Relaxed point defects in Zn4As2O9 (P21/c)

Each is one defect in a periodic cell, named by the atoms that it adds and removes. Nearby atoms may have rearranged, and its site needn't be the most stable one. Unless it was free, the lattice is the bulk crystal's, which may come from another functional.

One interstitial Zn atom (As16O72Zn33, charge +2), loosely relaxed in r2SCAN:
121
Lattice="5.3488 0 -8.9309 9.7979 -8.1839 0.0023 -9.7979 -8.1839 -0.0023" pbc="T T T"
Zn 5.399 -14.764 -8.871
O 0.349 -6.725 -8.872
O 10.24 -6.524 -8.831
Zn -1.229 -5.605 -8.759
Zn 8.546 -5.464 -8.772
Zn 2.244 -6.081 -8.589
O 3.792 -2.678 -8.055
O 4.073 -13.484 -8.027
O 3.795 -10.779 -8.048
O 1.541 -12.27 -7.93
O -2.57 -9.468 -7.942
O 7.341 -9.55 -7.883
O 4.18 -5.382 -7.914
O 1.587 -4.302 -7.932
O -5.116 -8.168 -7.759
O 4.962 -8.135 -7.68
Zn 0.602 -8.284 -7.553
O -2.628 -6.663 -7.557
O 7.427 -6.673 -7.497
O 8.702 -4.035 -7.254
O 8.777 -12.456 -7.222
Zn 10.656 -9.511 -7.169
O 2.356 -7.622 -7.065
As 4.147 -12.109 -7.03
As 4.205 -3.96 -6.997
As -2.369 -8.182 -6.855
Zn 10.373 -6.85 -6.919
As 7.516 -8.225 -6.849
O 11.916 -8.051 -6.744
As 0.5 -12.121 -6.617
As 0.574 -4.25 -6.579
O 5.685 -11.72 -6.415
As 3.86 -8.032 -6.391
O 5.726 -3.497 -6.403
As 3.781 -16.318 -6.336
O 9.188 -8.36 -6.263
O -0.775 -8.264 -6.203
Zn 7.368 -12.492 -5.902
O 0.775 -10.708 -5.774
Zn 7.391 -4.266 -5.83
O 0.75 -2.714 -5.831
O 3.125 -12.276 -5.684
O 3.179 -4.091 -5.653
O 0.579 -13.572 -5.649
O 3.886 -9.465 -5.481
O -3.389 -8.353 -5.511
O 0.777 -5.531 -5.509
O 4.148 -14.964 -5.378
O 6.578 -8.373 -5.444
O 3.919 -1.353 -5.401
O 4.254 -6.774 -5.31
Zn -3.967 -10.166 -4.853
Zn 5.796 -10.174 -4.887
O 7.654 -10.875 -4.582
Zn -0.567 -9.613 -4.639
O -2.106 -10.811 -4.547
Zn 2.613 -10.67 -4.475
Zn 9.141 -9.673 -4.546
Zn 2.833 -5.694 -4.388
O -2.322 -5.551 -4.431
Zn 2.654 -2.526 -4.396
Zn 2.875 -13.835 -4.331
Zn -3.87 -6.713 -4.312
O 7.464 -5.475 -4.338
Zn 5.956 -6.708 -4.234
Zn -0.428 -6.216 -4.092
Zn 9.321 -6.112 -3.938
O 1.138 -1.376 -3.677
O 1.206 -9.552 -3.581
O 1.465 -15.038 -3.53
O -1.086 -7.989 -3.471
O 8.669 -7.975 -3.488
O 4.614 -10.957 -3.449
O 1.56 -6.858 -3.385
O 4.691 -2.763 -3.379
O 2.117 -12.276 -3.273
O 2.181 -4.1 -3.232
Zn -2.077 -3.978 -3.152
O 4.56 -13.783 -3.101
Zn -2.072 -11.996 -3.055
O 4.566 -5.598 -3.028
O -3.703 -8.06 -2.772
O 6.071 -8.049 -2.672
O -0.385 -4.691 -2.568
As 1.508 -0.101 -2.592
O -0.415 -12.812 -2.492
As 1.603 -8.299 -2.5
As 4.779 -12.26 -2.382
As 4.774 -4.079 -2.332
As -2.106 -8.163 -2.129
As 7.694 -8.153 -2.103
O -6.758 -8.733 -2.011
As 1.127 -12.393 -1.905
As 1.107 -4.205 -1.925
O 3.115 -8.724 -1.837
O -3.411 -4.048 -1.752
O -3.406 -12.247 -1.632
O -1.898 -9.696 -1.437
O 7.947 -9.678 -1.416
Zn -5.085 -7.97 -1.419
O 0.53 -8.196 -1.192
O 10.286 -8.159 -1.248
Zn 4.806 -8.01 -1.167
O 7.91 -6.828 -1.071
O 1.131 -2.753 -1.06
O 3.767 -12.106 -1.031
O 1.168 -10.97 -0.995
O -1.915 -6.872 -1.042
O 3.768 -3.853 -0.991
O 1.511 -13.692 -0.875
O 1.478 -5.451 -0.815
Zn 3.112 -10.305 -0.432
Zn -6.715 -10.228 -0.404
Zn 6.638 -10.856 -0.326
Zn -3.257 -10.621 -0.193
Zn 6.683 -5.588 -0.191
O 5.053 -9.696 -0.091
O -4.846 -9.545 -0.096
Zn -0.072 -9.752 -0.001
Zn 0.028 -6.589 -0.038
Zn -0.113 -1.563 -0.031

One interstitial As atom (As17O72Zn32, charge +5), loosely relaxed in r2SCAN:
121
Lattice="5.3488 0 -8.9309 9.7979 -8.1839 0.0023 -9.7979 -8.1839 -0.0023" pbc="T T T"
O 10.171 -6.776 -8.883
O 0.299 -6.575 -8.776
Zn 8.662 -5.574 -8.801
Zn 8.51 -13.604 -8.707
O 0.258 -9.881 -8.67
Zn 12.045 -6.143 -8.713
Zn 2.264 -5.991 -8.563
O 1.568 -12.552 -8.096
O 3.824 -10.914 -8.123
O 4.198 -13.666 -7.958
O 7.33 -9.248 -7.981
O 3.835 -2.634 -8.023
O 4.174 -5.34 -7.937
O 1.527 -4.229 -7.913
O -2.297 -9.733 -7.785
O 4.851 -8.148 -7.723
Zn 10.482 -8.32 -7.554
O -4.54 -8.229 -7.566
O -2.248 -6.773 -7.381
O 12.365 -7.774 -7.264
O 7.417 -6.43 -7.346
O 8.656 -12.223 -7.245
As -0.551 -10.244 -7.202
As 4.203 -12.207 -7.11
O -0.92 -11.972 -7.144
O 2.266 -7.683 -7.12
As 4.229 -3.948 -6.984
As -2.772 -8.274 -6.909
Zn 0.365 -7.262 -6.932
As 7.561 -8.059 -6.801
As 0.465 -4.122 -6.607
As 1.158 -12.393 -6.473
As 3.764 -8.071 -6.424
As -5.865 -8.095 -6.342
O 5.766 -3.583 -6.348
O 5.574 -11.828 -6.232
O -0.711 -8.77 -6.226
O 9.158 -8.265 -6.159
O 0.901 -10.704 -6.125
Zn 7.4 -4.615 -6.045
O 2.924 -12.351 -5.857
Zn 7.377 -12.432 -5.8
O 0.48 -5.616 -5.73
O 3.17 -4.131 -5.675
O 0.739 -2.734 -5.707
O 0.691 -13.701 -5.572
O 3.848 -9.519 -5.512
O 6.52 -8.319 -5.495
O 3.914 -1.329 -5.444
O 4.253 -14.95 -5.312
O -3.265 -8.472 -5.312
O 4.185 -6.827 -5.339
Zn 5.802 -10.106 -4.891
Zn -3.958 -10.339 -4.781
Zn 9.207 -9.702 -4.701
O -2.07 -10.924 -4.571
Zn 2.556 -2.571 -4.554
O 7.624 -10.819 -4.546
Zn 2.9 -5.717 -4.351
O 7.502 -5.602 -4.399
Zn 2.858 -13.893 -4.271
Zn -0.763 -9.616 -4.258
Zn 5.93 -6.754 -4.296
Zn -3.806 -6.718 -4.256
O -2.363 -5.471 -4.323
Zn 2.772 -10.49 -4.148
Zn 9.347 -6.245 -4.068
Zn -0.496 -6.11 -3.953
O 1.086 -9.557 -3.632
O 1.198 -1.416 -3.627
O 4.617 -11.064 -3.503
O 8.762 -8.08 -3.453
O 1.453 -6.851 -3.514
O 1.469 -15.036 -3.448
O -1.205 -7.921 -3.38
O 4.591 -2.809 -3.378
O 2.1 -12.241 -3.304
O 2.158 -4.166 -3.285
Zn -2.038 -12.208 -3.163
O 4.616 -5.683 -3.073
Zn -2.097 -3.827 -3.041
O 4.474 -13.839 -2.911
O 6.079 -8.174 -2.793
O -3.812 -7.995 -2.657
As 1.508 -8.267 -2.573
As 1.524 -0.123 -2.594
O -0.392 -12.933 -2.454
O -0.412 -4.647 -2.502
As 4.843 -4.161 -2.382
As 4.762 -12.251 -2.3
As 7.67 -8.275 -2.182
O 3.057 -8.796 -2.099
O -6.674 -8.6 -2.024
As -2.222 -8.077 -2.019
As 1.119 -12.372 -1.91
As 1.147 -4.288 -1.941
O -3.367 -12.204 -1.737
O -3.452 -4.01 -1.666
Zn -5.267 -7.331 -1.563
O 7.897 -9.796 -1.458
Zn 4.706 -8.041 -1.414
O -2.009 -9.593 -1.3
O 0.496 -8.146 -1.233
O 0.598 -0.083 -1.164
O 7.901 -6.987 -1.085
O 1.225 -2.807 -1.091
O 3.693 -12.009 -1.019
O 1.134 -10.949 -0.994
O -1.945 -6.748 -1.024
O 3.801 -3.968 -1.05
Zn 3.132 -2.102 -1.045
O 1.524 -13.673 -0.852
O 1.529 -5.523 -0.833
Zn -0.056 -14.734 -0.318
Zn 3.112 -10.222 -0.317
Zn -0.229 -1.743 -0.298
Zn -3.252 -10.792 -0.249
Zn 6.517 -10.774 -0.136
O 5 -9.588 -0.083
Zn -0.124 -9.692 -0.048
Zn 0.011 -6.572 -0.015

One interstitial As atom (As17O72Zn32, charge +3), loosely relaxed in r2SCAN:
121
Lattice="5.3488 0 -8.9309 9.7979 -8.1839 0.0023 -9.7979 -8.1839 -0.0023" pbc="T T T"
O 0.405 -6.784 -8.826
Zn 5.443 -6.571 -8.816
Zn -1.171 -5.703 -8.776
Zn 5.392 -1.539 -8.809
Zn 8.274 -10.771 -8.706
Zn 8.504 -5.277 -8.693
Zn 11.944 -6.148 -8.58
Zn 2.263 -6.117 -8.477
O 3.912 -2.669 -8.057
O 3.796 -10.874 -8.015
O 1.552 -4.214 -8.005
O 4.108 -13.623 -7.932
O 1.527 -12.54 -7.924
O -2.472 -9.365 -7.887
O 4.157 -5.363 -7.839
O 4.846 -8.169 -7.656
O -4.905 -8.1 -7.716
O 7.152 -9.526 -7.649
Zn 0.64 -8.393 -7.496
O 7.157 -6.58 -7.383
O -2.475 -6.538 -7.356
O 8.718 -12.238 -7.344
Zn 10.587 -8.968 -7.19
O 12.046 -7.732 -7.16
O 8.753 -4.112 -7.142
As 4.178 -12.207 -7.032
O 2.298 -7.615 -6.898
As 4.22 -3.932 -6.936
As -2.305 -8.12 -6.744
As 7.418 -8.116 -6.705
As 0.538 -4.002 -6.658
As 0.574 -12.302 -6.541
O 5.754 -11.851 -6.478
As 3.788 -16.221 -6.434
As 3.832 -8.04 -6.306
O 5.726 -3.498 -6.293
O 9.062 -8.23 -6.173
Zn 7.34 -12.889 -6.068
O 10.545 -10.593 -6.085
O -0.708 -8.256 -6.101
O 0.827 -10.76 -5.87
Zn 7.404 -4.292 -5.765
O 3.205 -12.288 -5.651
O 3.092 -4.009 -5.673
O 0.588 -5.246 -5.555
O 3.822 -1.291 -5.551
O 0.733 -13.578 -5.443
O 3.92 -9.478 -5.371
O -3.343 -8.347 -5.425
O 4.12 -14.964 -5.343
O 6.459 -8.33 -5.325
O 4.211 -6.754 -5.263
Zn 5.924 -10.283 -5.202
Zn -3.963 -10.142 -4.81
O 7.709 -10.901 -4.667
Zn 2.502 -10.711 -4.627
Zn -0.565 -9.682 -4.65
Zn 9.14 -9.633 -4.587
O -2.098 -10.83 -4.504
Zn 2.709 -13.859 -4.42
O -2.359 -5.606 -4.397
Zn 2.846 -5.585 -4.361
Zn 2.697 -2.44 -4.361
O 7.496 -5.505 -4.288
Zn -3.93 -6.755 -4.233
Zn 5.907 -6.61 -4.18
Zn -0.478 -6.166 -4.111
Zn 9.339 -6.201 -4.037
O 1.146 -1.371 -3.666
O 1.215 -9.575 -3.585
O 1.418 -6.788 -3.591
O 1.456 -15.043 -3.412
O 4.739 -11.025 -3.391
O 8.644 -8.009 -3.417
O 4.596 -2.597 -3.381
O -0.942 -8.003 -3.329
O 2.226 -12.231 -3.196
O 4.56 -5.396 -3.163
O 2.108 -4.041 -3.24
Zn -2.07 -3.943 -3.236
O 4.519 -13.846 -3.097
Zn -2.025 -12.07 -3.027
As 1.457 -8.187 -2.651
O -3.616 -8.081 -2.702
O 6.016 -7.933 -2.643
O -0.346 -12.822 -2.464
Zn 4.823 -9.367 -2.497
O -0.434 -4.651 -2.496
As 1.505 -0.128 -2.543
As 4.782 -3.943 -2.351
As 4.805 -12.389 -2.324
O 3.208 -8.271 -2.22
As 7.627 -8.139 -2.069
As -2.033 -8.151 -2.028
As 1.181 -12.398 -1.872
O -6.766 -8.719 -1.911
As 1.078 -4.172 -1.904
O -3.361 -4.147 -1.772
O -3.426 -12.09 -1.698
O 7.704 -9.691 -1.41
Zn -5.016 -8.058 -1.369
O -1.799 -9.665 -1.309
O 10.242 -8.224 -1.223
O 0.741 -8.168 -1.13
O 3.842 -12.158 -0.966
O 7.853 -6.831 -1.02
O 3.757 -3.789 -1.008
O 1.155 -2.751 -0.984
O 1.222 -11.01 -0.874
O -1.85 -6.861 -0.945
O 1.544 -13.706 -0.82
O 1.496 -5.45 -0.835
Zn -6.678 -10.195 -0.371
As 3.517 -7.912 -0.361
Zn -2.966 -2.867 -0.314
Zn -3.242 -10.785 -0.157
O 4.589 -9.405 -0.206
O 4.653 -6.611 -0.209
Zn -0.021 -14.754 -0.104
O -4.775 -9.607 -0.051
Zn -0.118 -9.742 0

One interstitial As atom (As17O72Zn32, charge +4, atomic moments summing to 0.9 μB), loosely relaxed in r2SCAN:
121
Lattice="5.3488 0 -8.9309 9.7979 -8.1839 0.0023 -9.7979 -8.1839 -0.0023" pbc="T T T"
O 10.175 -6.795 -8.884
Zn 5.425 -6.583 -8.927
O 0.285 -6.554 -8.778
Zn 8.691 -5.569 -8.793
Zn 8.496 -13.576 -8.694
Zn 12.066 -6.174 -8.688
O 0.253 -9.919 -8.566
Zn 2.273 -5.97 -8.587
O 1.641 -12.582 -8.083
O 3.821 -10.909 -8.122
O 7.289 -9.365 -7.958
O 3.865 -2.655 -8.025
O 4.196 -13.649 -7.906
O -2.449 -9.529 -7.931
O 4.201 -5.361 -7.942
O 1.552 -4.223 -7.905
O 4.859 -8.154 -7.73
O -4.593 -8.125 -7.572
Zn 10.463 -8.338 -7.546
O 7.309 -6.547 -7.405
O -2.353 -6.598 -7.323
O 8.681 -12.188 -7.235
O 12.31 -7.748 -7.221
O 9.012 -4.272 -7.159
As 4.156 -12.186 -7.061
As -0.645 -10.267 -7.119
O 2.288 -7.644 -7.137
As 4.259 -3.969 -6.993
As -2.711 -8.166 -6.892
Zn 0.408 -7.228 -6.932
As 7.505 -8.144 -6.811
As 0.485 -4.1 -6.602
As 0.959 -12.516 -6.54
As 3.924 -16.249 -6.353
As 3.777 -8.062 -6.431
O 5.824 -3.622 -6.398
O 5.587 -11.792 -6.259
O -0.79 -8.618 -6.271
O 9.109 -8.293 -6.177
Zn 7.386 -4.763 -6.103
O 0.803 -10.834 -6.043
Zn 7.364 -12.456 -5.817
O 2.916 -12.295 -5.825
O 0.491 -5.591 -5.719
O 3.215 -4.136 -5.672
O 0.782 -2.712 -5.712
O 0.856 -13.827 -5.507
O 3.818 -9.507 -5.533
O 6.489 -8.377 -5.478
O 3.924 -1.331 -5.498
O 4.22 -14.958 -5.274
O -3.292 -8.436 -5.33
O 4.208 -6.827 -5.336
Zn -3.937 -10.332 -4.865
Zn 5.789 -10.155 -4.883
Zn 9.224 -9.711 -4.688
O -2.046 -10.906 -4.623
O 7.648 -10.837 -4.542
Zn 2.604 -2.55 -4.539
O 7.514 -5.63 -4.402
Zn 2.798 -13.88 -4.346
Zn 2.678 -10.608 -4.337
Zn -0.763 -9.575 -4.29
Zn 5.943 -6.791 -4.278
Zn 2.928 -5.714 -4.336
O -2.356 -5.477 -4.317
Zn -3.832 -6.697 -4.244
Zn 9.373 -6.262 -4.059
Zn -0.484 -6.109 -3.939
O 1.094 -9.543 -3.676
O 1.219 -1.4 -3.625
O 4.581 -11.042 -3.512
O 1.476 -6.856 -3.513
O 4.612 -2.8 -3.456
O 1.487 -15.021 -3.372
O 8.771 -8.089 -3.448
O -1.208 -7.915 -3.373
O 2.088 -12.257 -3.296
O 2.152 -4.157 -3.305
Zn -2.043 -12.195 -3.211
O 4.645 -5.652 -3.08
Zn -2.083 -3.841 -3.038
O 4.471 -13.818 -2.925
O 6.106 -8.185 -2.774
As 1.527 -8.284 -2.584
O -3.815 -7.976 -2.647
As 1.538 -0.125 -2.565
O -0.41 -12.926 -2.485
O -0.394 -4.648 -2.481
As 4.857 -4.114 -2.409
As 4.746 -12.23 -2.318
As 7.7 -8.271 -2.156
O 3.063 -8.793 -2.069
O -6.657 -8.606 -1.998
As -2.225 -8.064 -2.009
As 1.095 -12.375 -1.919
As 1.168 -4.27 -1.938
O -3.357 -12.133 -1.768
O -3.464 -3.982 -1.68
Zn -5.286 -7.286 -1.581
O 7.936 -9.771 -1.402
Zn 4.726 -8.062 -1.408
O -2.024 -9.57 -1.274
O 0.511 -8.155 -1.243
O 10.391 -8.246 -1.152
O 7.913 -6.955 -1.092
O 3.812 -3.922 -1.083
O 1.236 -2.794 -1.084
O 3.689 -12.005 -1.023
O 1.11 -10.932 -1.042
O -1.932 -6.724 -1.033
Zn -6.663 -10.246 -0.947
O 1.495 -13.643 -0.826
O 1.57 -5.506 -0.836
Zn 3.102 -10.227 -0.346
Zn -0.049 -14.73 -0.23
Zn -3.271 -10.791 -0.201
Zn -0.151 -1.683 -0.181
Zn 6.543 -10.768 -0.14
Zn -0.136 -9.713 -0.051
O 5.001 -9.607 -0.074

O in place of one Zn atom (As16O73Zn31, charge +2), loosely relaxed in r2SCAN:
120
Lattice="5.3488 0 -8.9309 9.7979 -8.1839 0.0023 -9.7979 -8.1839 -0.0023" pbc="T T T"
O 0.613 -9.686 -8.928
O 10.127 -6.801 -8.852
Zn 5.336 -9.851 -8.758
Zn -1.263 -5.555 -8.797
Zn 8.637 -5.562 -8.761
Zn 5.536 -6.511 -8.749
Zn 12.008 -6.146 -8.564
Zn 2.407 -6.114 -8.382
O 3.804 -10.912 -8.066
O 3.761 -2.69 -8.099
O 1.577 -12.521 -7.962
O 1.528 -4.399 -7.987
O 4.185 -13.615 -7.915
O 7.242 -9.498 -7.905
O -2.392 -9.552 -7.848
O 4.233 -5.367 -7.766
O -4.898 -8.197 -7.74
O 4.825 -8.17 -7.71
Zn 10.412 -8.44 -7.551
O -2.4 -6.73 -7.62
O 7.23 -6.686 -7.551
O 8.763 -12.425 -7.257
Zn 0.799 -9.043 -7.158
O 8.778 -4.216 -7.231
O 2.242 -7.696 -7.058
O 12.107 -7.651 -7.054
As 4.192 -12.192 -7.001
As 4.195 -3.879 -6.961
As -2.247 -8.217 -6.827
As 7.431 -8.197 -6.813
As 0.58 -12.313 -6.607
As 0.569 -4.105 -6.606
As 3.836 -16.246 -6.424
O 5.698 -11.69 -6.385
As 3.785 -8.061 -6.374
O 5.723 -3.438 -6.382
O 9.034 -8.28 -6.201
O -0.661 -8.277 -6.109
O 0.811 -10.73 -5.973
O 0.755 -2.542 -6.008
Zn 7.406 -12.425 -5.882
Zn 7.403 -4.262 -5.891
O 3.143 -12.297 -5.68
O 3.125 -4.023 -5.665
O 0.735 -13.542 -5.463
O 3.783 -9.496 -5.491
O 6.403 -8.361 -5.476
O -3.287 -8.324 -5.467
O 0.751 -5.374 -5.497
O 3.871 -1.303 -5.511
O 4.213 -14.977 -5.353
O 4.129 -6.792 -5.3
Zn -3.999 -10.15 -4.89
Zn 5.778 -10.155 -4.817
Zn 9.216 -9.67 -4.703
O -2.142 -10.865 -4.555
O 7.662 -10.829 -4.593
Zn -0.694 -9.639 -4.593
Zn 2.58 -10.728 -4.469
Zn 2.774 -13.887 -4.417
Zn 2.746 -5.627 -4.415
O -2.333 -5.483 -4.411
O 7.459 -5.535 -4.434
Zn 2.636 -2.455 -4.416
Zn 5.892 -6.673 -4.26
Zn -3.873 -6.642 -4.302
Zn -0.478 -6.159 -4.163
Zn 9.348 -6.222 -4.109
O 1.075 -9.6 -3.652
O 1.103 -1.421 -3.668
O 1.482 -15.094 -3.488
O 8.641 -7.997 -3.505
O -1.298 -7.919 -3.471
O 1.434 -6.894 -3.503
O 4.61 -2.75 -3.464
O 4.546 -10.861 -3.398
O 4.571 -13.688 -3.221
O 2.15 -12.273 -3.243
O 2.176 -4.077 -3.224
Zn -2.099 -12.158 -3.126
O 4.529 -5.572 -3.085
Zn -2.036 -3.866 -3.108
O 6.046 -8.076 -2.767
O -0.412 -12.862 -2.551
As 1.473 -8.318 -2.61
O -0.379 -4.673 -2.559
As 1.54 -0.167 -2.577
As 4.772 -12.226 -2.408
As 4.752 -4.045 -2.38
O -3.676 -7.737 -2.319
As 7.658 -8.166 -2.135
O -6.754 -8.809 -1.996
As 1.093 -12.406 -1.931
As 1.123 -4.221 -1.908
O -3.434 -12.183 -1.751
O 2.903 -8.705 -1.816
As -1.639 -8.096 -1.83
O -3.429 -3.944 -1.78
O 7.865 -9.688 -1.42
Zn 4.691 -8.037 -1.4
O -1.896 -9.661 -1.315
O 0.274 -8.213 -1.346
O 10.263 -8.212 -1.263
O -4.646 -7.731 -1.343
O 7.844 -6.865 -1.06
O 3.783 -12.153 -1.018
O 1.157 -10.976 -1.009
O 3.783 -3.845 -0.997
O 1.131 -2.808 -0.979
O 1.476 -13.685 -0.873
O -1.715 -6.708 -0.881
O 1.552 -5.524 -0.882
O -4.656 -6.604 -0.591
Zn -6.659 -10.141 -0.498
Zn 3.09 -10.35 -0.362
Zn -3.22 -10.87 -0.254
Zn 6.51 -10.815 -0.241
Zn 0.041 -14.821 -0.051
O 4.94 -9.656 -0.124
Zn -0.175 -1.585 -0.109

O in place of one Zn atom (As16O73Zn31, charge -2), loosely relaxed in r2SCAN:
120
Lattice="5.3488 0 -8.9309 9.7979 -8.1839 0.0023 -9.7979 -8.1839 -0.0023" pbc="T T T"
Zn 5.443 -14.846 -8.895
O 10.123 -6.771 -8.839
Zn 8.447 -13.646 -8.718
O 0.569 -9.914 -8.668
Zn 8.597 -5.557 -8.71
O -0.116 -6.859 -8.565
Zn 2.396 -6.035 -8.645
Zn 12.025 -6.141 -8.517
O 3.835 -10.923 -8.086
O 3.778 -2.687 -8.11
O -2.501 -9.412 -7.99
O 4.201 -5.385 -7.998
O 4.194 -13.61 -7.92
O 1.587 -12.555 -7.888
O 7.266 -9.573 -7.91
O 1.539 -4.288 -7.946
O -5.022 -8.22 -7.753
O 4.806 -8.188 -7.76
Zn 0.636 -8.393 -7.62
O 7.216 -6.748 -7.597
Zn 10.396 -8.384 -7.546
O -2.671 -6.609 -7.462
O 8.737 -12.315 -7.196
O 8.757 -4.266 -7.158
As 4.246 -3.954 -7.066
As 4.218 -12.185 -7.01
O 12.078 -7.646 -6.979
O 2.275 -7.536 -6.994
As 7.428 -8.252 -6.861
As -2.349 -8.164 -6.854
As 0.567 -12.354 -6.552
As 0.557 -4.121 -6.583
O 5.796 -3.511 -6.632
As 3.814 -16.273 -6.366
O 5.729 -11.719 -6.382
As 3.787 -8.041 -6.415
O -0.763 -8.279 -6.183
O 9.022 -8.323 -6.195
O 0.805 -2.599 -5.875
Zn 7.387 -12.529 -5.83
O 0.769 -10.883 -5.754
Zn 7.362 -4.155 -5.803
O 3.191 -12.297 -5.675
O 3.234 -4.106 -5.717
O 0.755 -13.683 -5.506
O 3.804 -9.476 -5.516
O 6.425 -8.405 -5.501
O -3.39 -8.344 -5.531
O 0.717 -5.399 -5.482
O 3.848 -1.3 -5.419
O 4.208 -14.97 -5.346
O 4.232 -6.781 -5.348
Zn 5.785 -10.188 -4.833
Zn -0.57 -9.672 -4.709
Zn 9.209 -9.694 -4.672
O 7.665 -10.868 -4.552
O -2.145 -10.808 -4.479
Zn 2.586 -10.724 -4.513
Zn 2.8 -5.667 -4.458
Zn 2.555 -2.515 -4.534
Zn 2.771 -13.904 -4.418
O 7.456 -5.508 -4.41
Zn -3.905 -9.833 -4.333
Zn 5.945 -6.713 -4.279
O -2.32 -5.561 -4.348
Zn -3.902 -6.721 -4.18
Zn -0.441 -6.25 -4.082
Zn 9.355 -6.222 -4.113
O 1.173 -9.605 -3.635
O 1.107 -1.415 -3.638
O -1.013 -8.068 -3.462
O 8.645 -7.987 -3.507
O 1.55 -6.899 -3.478
O 4.632 -2.865 -3.468
O 1.502 -15.101 -3.45
O 4.58 -10.884 -3.414
O 2.135 -12.302 -3.269
O 2.188 -4.099 -3.282
O 4.566 -13.658 -3.246
Zn -2.097 -12.129 -3.075
Zn -2.038 -3.937 -3.089
O 4.55 -5.646 -3.043
O -3.648 -8.285 -2.919
O 6.09 -8.084 -2.766
O -0.416 -12.885 -2.568
As 1.564 -8.334 -2.578
O -0.347 -4.68 -2.563
As 1.588 -0.176 -2.543
As 4.774 -12.234 -2.387
As 4.759 -4.115 -2.339
As -2.122 -8.206 -2.157
As 7.697 -8.172 -2.115
As 1.092 -12.416 -1.952
O -6.695 -8.781 -1.991
O 3.095 -8.793 -1.987
As 1.165 -4.211 -1.934
O -3.433 -12.225 -1.693
O -3.427 -3.935 -1.749
O -1.868 -9.699 -1.376
O 7.898 -9.693 -1.415
Zn 4.738 -7.985 -1.397
O 10.262 -8.21 -1.259
O 0.61 -8.221 -1.194
O -1.794 -6.853 -1.198
O 1.125 -10.984 -1.052
O 3.749 -12.083 -1.036
O 7.839 -6.865 -1.041
O 3.738 -3.892 -1.011
O 1.159 -2.785 -1.043
O 1.454 -13.668 -0.86
O 1.555 -5.498 -0.882
O -4.438 -6.678 -0.687
Zn -6.532 -10.072 -0.484
Zn 3.099 -10.273 -0.421
Zn -3.234 -10.84 -0.19
Zn 6.518 -10.787 -0.208
Zn -0.157 -9.772 -0.09
O 4.98 -9.612 -0.097
Zn 0.123 -6.628 -0.031
Zn -0.056 -1.604 -0.01

O in place of one Zn atom (As16O73Zn31, charge +1, atomic moments summing to 0.9 μB), loosely relaxed in r2SCAN:
120
Lattice="5.3488 0 -8.9309 9.7979 -8.1839 0.0023 -9.7979 -8.1839 -0.0023" pbc="T T T"
O 0.607 -9.735 -8.857
Zn 5.304 -9.807 -8.844
O 10.123 -6.798 -8.849
Zn 5.524 -6.535 -8.793
Zn -1.212 -5.598 -8.824
Zn 8.637 -5.56 -8.763
Zn 12.004 -6.144 -8.566
Zn 2.392 -6.115 -8.381
O 3.824 -10.915 -8.084
O 3.767 -2.7 -8.104
O 1.591 -12.518 -7.957
O 1.542 -4.381 -7.982
O 4.203 -13.614 -7.906
O -2.396 -9.556 -7.853
O 7.241 -9.511 -7.906
O 4.246 -5.38 -7.758
O -4.903 -8.195 -7.742
O 4.814 -8.167 -7.708
O -2.393 -6.744 -7.628
O 7.219 -6.695 -7.56
Zn 10.408 -8.43 -7.543
O 8.771 -12.449 -7.278
O 8.784 -4.215 -7.229
Zn 0.805 -9.026 -7.12
As 4.201 -12.184 -7.005
O 2.24 -7.688 -7.034
O 12.106 -7.645 -7.048
As 4.198 -3.888 -6.966
As -2.251 -8.227 -6.826
As 7.424 -8.206 -6.823
As 0.589 -12.316 -6.608
As 0.568 -4.106 -6.61
As 3.834 -16.245 -6.423
O 5.703 -11.691 -6.376
As 3.788 -8.062 -6.367
O 5.724 -3.432 -6.384
O 9.024 -8.279 -6.197
O -0.673 -8.284 -6.093
O 0.743 -2.549 -5.999
Zn 7.418 -12.426 -5.896
O 0.809 -10.743 -5.949
Zn 7.404 -4.254 -5.892
O 3.149 -12.29 -5.686
O 3.137 -4.023 -5.659
O 0.74 -13.557 -5.475
O 3.78 -9.507 -5.502
O 6.399 -8.369 -5.482
O -3.296 -8.328 -5.471
O 0.758 -5.381 -5.507
O 3.864 -1.309 -5.522
O 4.215 -14.986 -5.345
O 4.135 -6.802 -5.284
Zn -3.998 -10.147 -4.888
Zn 5.78 -10.168 -4.824
Zn 9.203 -9.672 -4.702
O 7.662 -10.841 -4.59
Zn -0.689 -9.638 -4.553
O -2.141 -10.861 -4.545
Zn 2.575 -10.722 -4.466
Zn 2.782 -13.885 -4.417
Zn 2.747 -5.631 -4.412
O -2.315 -5.5 -4.437
O 7.459 -5.533 -4.441
Zn 2.634 -2.454 -4.415
Zn 5.901 -6.677 -4.26
Zn -3.867 -6.644 -4.294
Zn -0.458 -6.178 -4.163
Zn 9.351 -6.227 -4.113
O 1.098 -1.421 -3.676
O 1.081 -9.595 -3.636
O 1.49 -15.101 -3.49
O 8.638 -7.996 -3.501
O -1.285 -7.921 -3.462
O 1.452 -6.903 -3.498
O 4.613 -2.734 -3.459
O 4.542 -10.844 -3.401
O 2.137 -12.279 -3.255
O 4.571 -13.66 -3.248
O 2.172 -4.075 -3.231
Zn -2.092 -12.172 -3.128
O 4.537 -5.553 -3.095
Zn -2.041 -3.908 -3.124
O 6.05 -8.06 -2.756
As 1.466 -8.315 -2.572
O -0.377 -4.69 -2.565
As 1.538 -0.173 -2.576
O -0.409 -12.88 -2.539
As 4.769 -12.214 -2.414
O -3.643 -7.713 -2.384
As 4.751 -4.034 -2.378
As 7.662 -8.154 -2.127
O -6.763 -8.82 -1.996
As 1.101 -12.418 -1.928
As -1.844 -8.052 -1.873
As 1.12 -4.221 -1.913
O -3.432 -12.169 -1.753
O 2.931 -8.728 -1.844
O -3.43 -3.936 -1.789
O 7.859 -9.669 -1.402
Zn 4.694 -8.051 -1.385
O -1.909 -9.623 -1.298
O 0.305 -8.201 -1.313
O 10.256 -8.209 -1.266
O -4.655 -7.719 -1.304
O 7.849 -6.849 -1.056
O 3.773 -12.143 -1.034
O 1.146 -10.988 -1.013
O 3.776 -3.832 -1.004
O 1.109 -2.814 -0.985
O 1.501 -13.694 -0.872
O -1.73 -6.697 -0.883
O 1.557 -5.518 -0.885
Zn -6.645 -10.121 -0.506
O -4.678 -6.565 -0.539
Zn 3.092 -10.345 -0.362
Zn -3.204 -10.861 -0.255
Zn 6.509 -10.814 -0.24
O 4.95 -9.657 -0.105
Zn -0.176 -1.584 -0.111
Zn 0.067 -14.817 -0.036
